Relaxed structures from a DFT study of the aqueous cleavage of the Ge-Ge bond of GeH(SiH3)2-GeH3 (a cluster model of SiGe) by HF2⁻; 3 further explicit waters

They can include metastable forms and fragments. Learned potentials proposed many of the starting structures.

The reactants' complex (2 F, 2 Ge, 17 H, 3 O and 2 Si atoms, charge -1, singlet), relaxed in B3LYP-D4 in a continuum of water:
26
pbc="F F F"
Si -0.601 3.379 -0.641
Ge -0.378 0.999 -0.643
Si -2.481 -0.018 -1.148
Ge 1.293 0.334 -2.294
F -1.579 -2.139 1.554
F -1.088 -0.678 3.239
O 1.612 -0.252 3.337
O 0.447 -2.704 -0.038
O 2.619 -1.354 0.953
H -1.6 3.825 0.366
H 0.698 4.035 -0.333
H -1.051 3.843 -1.98
H 0.101 0.548 0.75
H -3.443 0.136 -0.026
H -3.06 0.648 -2.346
H -2.322 -1.461 -1.457
H 1.128 -1.153 -2.676
H 2.718 0.531 -1.732
H 1.155 1.178 -3.578
H -1.334 -1.39 2.41
H 0.642 -0.396 3.291
H 1.96 -0.622 2.495
H 0.241 -2.352 -0.917
H -0.335 -2.473 0.525
H 2.817 -0.64 0.327
H 1.84 -1.823 0.561

The products' complex (2 F, 2 Ge, 17 H, 3 O and 2 Si atoms, charge -1, singlet), relaxed in B3LYP-D4 in a continuum of water:
26
pbc="F F F"
Si -0.411 1.501 -1.283
Ge -0.066 -0.79 -1.869
Si 1.444 -2.242 -0.727
Ge 3.347 1.184 0.541
F 0.996 -0.49 -3.432
F -1.312 -1.19 -0.068
O -0.522 -0.298 2.274
O -2.837 1.323 2.246
O -3.738 -0.218 0.049
H 0.357 2.402 -2.182
H -1.854 1.837 -1.407
H 0.011 1.761 0.115
H -1.215 -1.47 -2.639
H 2.724 -2.39 -1.469
H 1.747 -1.723 0.629
H 0.829 -3.589 -0.586
H 2.712 0.772 -0.798
H 4.584 0.308 0.807
H 3.765 2.663 0.473
H -0.766 -0.659 1.382
H 2.328 0.989 1.676
H 0.297 0.197 2.122
H -3.26 0.851 1.495
H -1.987 0.842 2.353
H -4.331 -0.931 0.327
H -2.842 -0.641 -0.029

An intermediate (2 F, 2 Ge, 17 H, 3 O and 2 Si atoms, charge -1, singlet), relaxed in B3LYP-D4 in a continuum of water:
26
pbc="F F F"
Si 0.362 -0.584 -3.593
Ge -0.232 0.005 -1.354
Si 0.679 1.993 -0.385
Ge 2.906 -1.25 -0.137
F -2.039 0.571 -1.609
F -1.904 0.958 4.708
O 0.677 -1.372 2.475
O -1.099 0.695 2.443
O -3.237 0.393 0.79
H 1.532 0.228 -4.009
H 0.716 -2.024 -3.659
H -0.766 -0.321 -4.526
H -0.553 -1.162 -0.407
H 1.549 2.638 -1.402
H -0.411 2.933 -0.022
H 1.491 1.679 0.814
H 3.417 -2.275 -1.258
H 3.942 -0.1 -0.551
H 1.762 -0.644 -1.144
H -1.568 0.836 3.755
H 0.238 -2.23 2.366
H 1.387 -1.374 1.785
H -0.477 -0.074 2.376
H -1.853 0.523 1.821
H -2.881 0.447 -0.127
H -3.638 -0.488 0.85
